Relaxed structures: TiGe2 on Ga2AsP(001)

The contact is strained to fit the semiconductor's face, in one or more orientations, and the learned potential PET-MAD chose the terminations. DFT then relaxed each cell, with the semiconductor's middle held.

A periodic cell with two interfaces (As30Ga54Ge48P31Ti34), relaxed in r2SCAN:
197
Lattice="7.8608 0 0 0 11.7922 0 1.9995 3.956 40.3587" pbc="T T T"
As 3.93 1.965 0.719
As 7.861 1.965 0.719
As 3.93 5.896 0.719
As 7.861 5.896 0.719
As 3.93 9.827 0.719
As 7.861 9.827 0.719
Ga 1.965 1.965 2.159
Ga 5.896 1.965 2.159
Ga 1.965 5.896 2.159
Ga 5.896 5.896 2.159
Ga 1.965 9.827 2.159
Ga 5.896 9.827 2.159
P 1.965 3.931 3.501
P 5.896 3.931 3.501
P 1.965 7.862 3.501
P 5.896 7.862 3.501
P 1.965 11.792 3.501
P 5.896 11.792 3.501
Ga 3.93 3.931 4.842
Ga 7.861 3.931 4.842
Ga 3.93 7.862 4.842
Ga 7.861 7.862 4.842
Ga 3.93 11.792 4.842
Ga 7.861 11.792 4.842
As 3.871 5.896 6.19
As 3.922 1.952 6.325
As 7.94 1.953 6.313
As 7.846 5.893 6.269
As 3.909 9.838 6.295
As 7.839 9.846 6.292
Ga 5.796 5.957 7.584
Ga 5.947 1.89 7.695
Ga 1.984 5.906 7.678
Ga 5.874 9.887 7.749
Ga 1.935 9.909 7.754
Ga 1.997 1.861 7.893
P 5.943 3.986 8.869
P 1.89 7.873 8.946
P 5.827 7.843 8.999
P 2.079 3.963 9.09
P 5.884 11.812 9.143
P 2.053 11.712 9.337
Ga 7.809 4.742 10.097
Ga 4.16 3.937 10.345
Ga 7.804 7.303 10.262
Ga 3.826 7.847 10.257
Ga 7.811 11.391 10.474
Ga 4.135 11.55 10.878
As 7.439 9.279 11.767
Ti 1.876 4.053 11.882
As 3.507 6.019 11.875
As 3.487 2.071 11.997
As 7.384 3.097 11.958
As 3.093 8.792 12.546
As 6.801 5.965 12.81
P 6.923 11.839 12.82
Ti 5.091 4.104 13.164
Ti 1.223 7.068 13.197
Ti 5.21 10.066 13.154
Ti 1.113 13.055 13.169
Ge 2.722 10.999 14.012
Ti 8.227 10.032 14.133
Ti 8.163 4.15 14.242
Ti 4.328 7.038 14.165
Ti 4.358 12.898 14.173
Ge 6.649 2.096 14.405
Ge 2.72 4.961 14.356
Ge 6.644 8.027 14.376
Ge 1.973 2.261 15.327
Ge 5.904 5.146 15.42
Ge 1.976 8.15 15.368
Ge 5.923 11.028 15.449
Ge 4.32 3.133 15.783
Ge 8.323 6.111 15.838
Ge 4.319 9.065 15.791
Ge 8.33 11.987 15.813
Ge 3.511 6.095 16.75
Ge 7.454 9.04 16.748
Ge 3.504 11.988 16.661
Ge 7.454 3.15 16.761
Ti 1.948 4.126 17.139
Ti 5.867 7.085 17.124
Ti 1.944 10.032 17.118
Ti 5.859 12.989 17.128
Ti 5.087 10.091 18.042
Ti 5.082 4.179 18.081
Ti 1.169 7.152 18.072
Ti 1.16 13.043 18.064
Ge 3.518 2.183 18.384
Ge 7.444 5.158 18.406
Ge 3.52 8.114 18.422
Ge 7.446 11.062 18.42
Ge 6.654 2.242 19.381
Ge 2.727 5.189 19.382
Ge 6.645 8.147 19.382
Ge 2.726 11.105 19.363
Ge 1.157 3.185 19.78
Ge 5.093 6.131 19.776
Ge 1.157 9.105 19.754
Ge 5.085 12.029 19.765
Ge 4.291 3.249 20.718
Ge 8.238 6.165 20.715
Ge 4.303 9.156 20.728
Ge 8.237 12.095 20.751
Ti 6.669 4.192 21.069
Ti 2.727 7.157 21.062
Ti 6.664 10.103 21.077
Ti 2.743 13.029 21.093
Ti 1.96 4.226 22.046
Ti 5.887 7.189 22.01
Ti 1.959 10.175 21.996
Ti 5.881 13.113 21.988
Ge 8.211 2.305 22.432
Ge 4.318 5.232 22.413
Ge 8.258 8.188 22.37
Ge 4.323 11.152 22.492
Ge 7.388 5.198 23.335
Ge 3.502 8.185 23.295
Ge 7.387 11.18 23.348
Ge 3.467 2.296 23.374
Ge 1.881 6.253 23.619
Ge 5.889 9.114 23.686
Ge 5.79 3.153 23.839
Ge 1.928 12.015 23.861
Ge 9.053 9.349 24.627
Ge 9.003 3.316 24.862
Ti 3.437 4.406 24.91
Ge 5.132 12.211 24.907
Ge 5.105 6.297 25.019
Ti 7.503 7.199 24.989
Ti 3.653 10.11 25.011
Ti 7.489 13.114 24.997
Ti 6.657 4.32 25.902
Ti 2.587 7.314 25.894
Ti 6.752 10.043 25.894
Ti 2.884 13.232 25.904
P 9.006 5.255 26.335
P 4.884 8.272 26.396
P 4.134 3.345 26.998
Ti 1.744 10.01 27.102
P 7.9 11.935 27.13
P 7.981 8.175 27.193
P 3.882 11.402 27.226
Ga 2.26 4.202 28.232
Ga 6.171 3.736 28.405
Ga 2.264 7.817 28.54
Ga 6.034 7.837 28.499
Ga 5.905 11.74 28.53
Ga 1.979 12.018 28.733
As 5.895 5.796 29.841
As 1.945 14.051 29.926
As 2.059 5.919 29.995
As 5.909 9.785 29.981
As 1.939 9.856 29.979
As 5.902 13.707 29.971
Ga 7.847 5.893 31.327
Ga 4.024 5.934 31.414
Ga 7.845 9.808 31.433
Ga 3.944 9.872 31.399
Ga 3.924 13.823 31.377
Ga 7.867 13.762 31.404
P 3.974 3.97 32.749
P 7.878 3.952 32.724
P 7.89 7.836 32.732
P 3.967 7.903 32.742
P 3.937 11.843 32.725
P 7.896 11.798 32.743
Ga 1.991 3.96 34.07
Ga 5.933 3.955 34.085
Ga 1.998 7.877 34.076
Ga 5.93 7.885 34.081
Ga 1.992 11.816 34.086
Ga 5.916 11.824 34.07
As 1.999 5.921 35.517
As 5.93 5.921 35.517
As 1.999 9.852 35.517
As 5.93 9.852 35.517
As 1.999 13.783 35.517
As 5.93 13.783 35.517
Ga 3.965 5.921 36.956
Ga 7.895 5.921 36.956
Ga 3.965 9.852 36.956
Ga 7.895 9.852 36.956
Ga 3.965 13.783 36.956
Ga 7.895 13.783 36.956
P 3.965 3.956 38.298
P 7.895 3.956 38.298
P 3.965 7.887 38.298
P 7.895 7.887 38.298
P 3.965 11.817 38.298
P 7.895 11.817 38.298
Ga 1.999 3.956 39.639
Ga 5.93 3.956 39.639
Ga 1.999 7.887 39.639
Ga 5.93 7.887 39.639
Ga 1.999 11.817 39.639
Ga 5.93 11.817 39.639

A periodic cell with two interfaces (As24Ga43Ge36P20Ti22), relaxed in r2SCAN:
145
Lattice="-7.8608 3.9307 0 -3.9304 -7.8615 0 3.5884 0.7454 36.5953" pbc="T T T"
As -3.93 -5.896 0.719
As -7.861 -1.965 0.719
As -3.93 -1.965 0.719
As -7.861 1.965 0.719
As -3.93 1.965 0.719
Ga -5.896 -5.896 2.159
Ga -9.826 -1.965 2.159
Ga -5.896 -1.965 2.159
Ga -1.965 -1.965 2.159
Ga -5.896 1.965 2.159
P -9.826 -3.931 3.501
P -5.896 -3.931 3.501
P -1.965 -3.931 3.501
P -5.896 0 3.501
P -1.965 0 3.501
Ga -7.861 -3.931 4.842
Ga -3.93 -3.931 4.842
Ga -7.861 0 4.842
Ga -3.93 0 4.842
Ga 0 0 4.842
As -3.908 -5.909 6.26
As -7.812 -1.965 6.279
As -3.969 -1.954 6.278
As -7.832 1.957 6.303
As -3.959 1.973 6.284
Ga -5.888 -5.836 7.662
Ga -9.779 -2.089 7.674
Ga -1.991 -1.971 7.664
Ga -5.891 -1.939 7.805
Ga -5.884 1.987 7.814
P -2.062 -4.025 8.915
P -1.94 0.035 8.936
P -5.891 -3.921 9.062
P -9.72 -3.935 9.175
P -5.841 0.032 9.228
Ga -8.037 0.074 10.208
Ga -0.01 0.094 10.31
Ga -3.945 -4.121 10.386
Ga -7.706 -4.356 10.628
Ga -3.467 0.163 10.709
As -3.27 -2.223 11.78
As -7.7 -1.956 11.756
Ge -0.418 -1.802 11.806
As -4.574 -5.96 11.915
Ti -5.94 0.474 11.856
Ti -3.36 1.829 12.823
As -5.787 2.873 12.771
Ge -5.466 -2.006 12.916
Ti -1.186 -4.114 12.954
Ge -2.903 -5.963 13.893
Ti -8.302 -3.281 14.082
Ti -2.128 -1.431 14.061
Ge -5.795 -4.425 14.17
Ge -4.645 -0.021 14.18
Ge -7.305 1.266 14.181
Ge -1.65 0.901 15.026
Ge -2.732 -3.641 15.147
Ge -7.732 -1.03 15.326
Ti 0.824 -0.347 15.364
Ge -4.519 2.322 15.434
Ti -5.161 -2.265 15.526
Ti -4.214 -5.241 16.539
Ge -9.468 -2.566 16.591
Ge -0.877 -2.023 16.559
Ge -3.384 -0.625 16.584
Ti -6.063 0.596 16.65
Ge -6.793 -3.969 16.664
Ge -3.758 -2.966 17.831
Ge -0.6 0.315 17.784
Ti -1.2 -4.278 17.855
Ge -6.506 -1.649 17.901
Ti -3.181 1.627 17.891
Ge -5.781 2.925 17.892
Ge -2.862 -5.91 19.139
Ge -5.443 -4.593 19.126
Ti -8.103 -3.296 19.141
Ge -4.749 -0.079 19.112
Ge -7.475 1.314 19.134
Ti -2.168 -1.327 19.169
Ge -2.534 -3.581 20.412
Ti -5.152 -2.294 20.428
Ge -7.773 -0.989 20.424
Ti 0.773 -0.366 20.411
Ge -1.877 0.964 20.366
Ge -4.526 2.235 20.412
Ge -1.53 -6.612 21.649
Ge -6.793 -3.971 21.575
Ti -4.178 -5.184 21.671
Ge -0.789 -2.015 21.753
Ge -3.608 -0.684 21.766
Ti -6.122 0.62 21.786
Ge -0.539 0.353 22.729
Ti -1.207 -4.303 22.87
Ge -6.58 -1.675 22.893
Ti -3.004 1.615 22.862
Ge -5.646 2.858 22.981
Ge -3.592 -3.051 23.063
Ge -2.695 -6.036 24.046
Ge -5.65 -4.186 23.994
Ti -2.341 -1.037 24.085
Ti -8.14 -3.283 24.186
Ga -7.242 0.804 24.494
Ga -4.618 0.599 24.791
Ga -1.187 0.987 25.129
Ti -2.233 -3.289 25.542
As -8.139 -1.346 25.979
As -0.481 -1.367 26.139
As -4.308 2.77 26.063
As -4.141 -1.476 26.171
As -4.261 -4.905 26.259
Ga -6.23 -1.256 27.532
Ga 1.633 -1.213 27.547
Ga -2.424 2.751 27.646
Ga -2.184 -5.226 27.653
Ga -2.366 -1.195 27.777
P -6.229 0.734 28.893
P -6.252 -3.163 28.982
P -2.278 -3.226 29.007
P 1.625 0.706 28.974
P -2.289 0.795 29.004
Ga -8.199 -3.186 30.326
Ga -4.279 -3.201 30.313
Ga -0.293 -3.192 30.307
Ga -4.294 0.75 30.3
Ga -0.333 0.757 30.33
As -4.272 -5.151 31.753
As -0.342 -5.151 31.753
As -4.272 -1.22 31.753
As -0.342 -1.22 31.753
As -4.272 2.711 31.753
Ga -2.307 -5.151 33.193
Ga -6.238 -1.22 33.193
Ga -2.307 -1.22 33.193
Ga 1.623 -1.22 33.193
Ga -2.307 2.711 33.193
P -6.238 -3.185 34.535
P -2.307 -3.185 34.535
P -6.238 0.745 34.535
P -2.307 0.745 34.535
P 1.623 0.745 34.535
Ga -8.203 -3.185 35.876
Ga -4.272 -3.185 35.876
Ga -0.342 -3.185 35.876
Ga -4.272 0.745 35.876
Ga -0.342 0.745 35.876
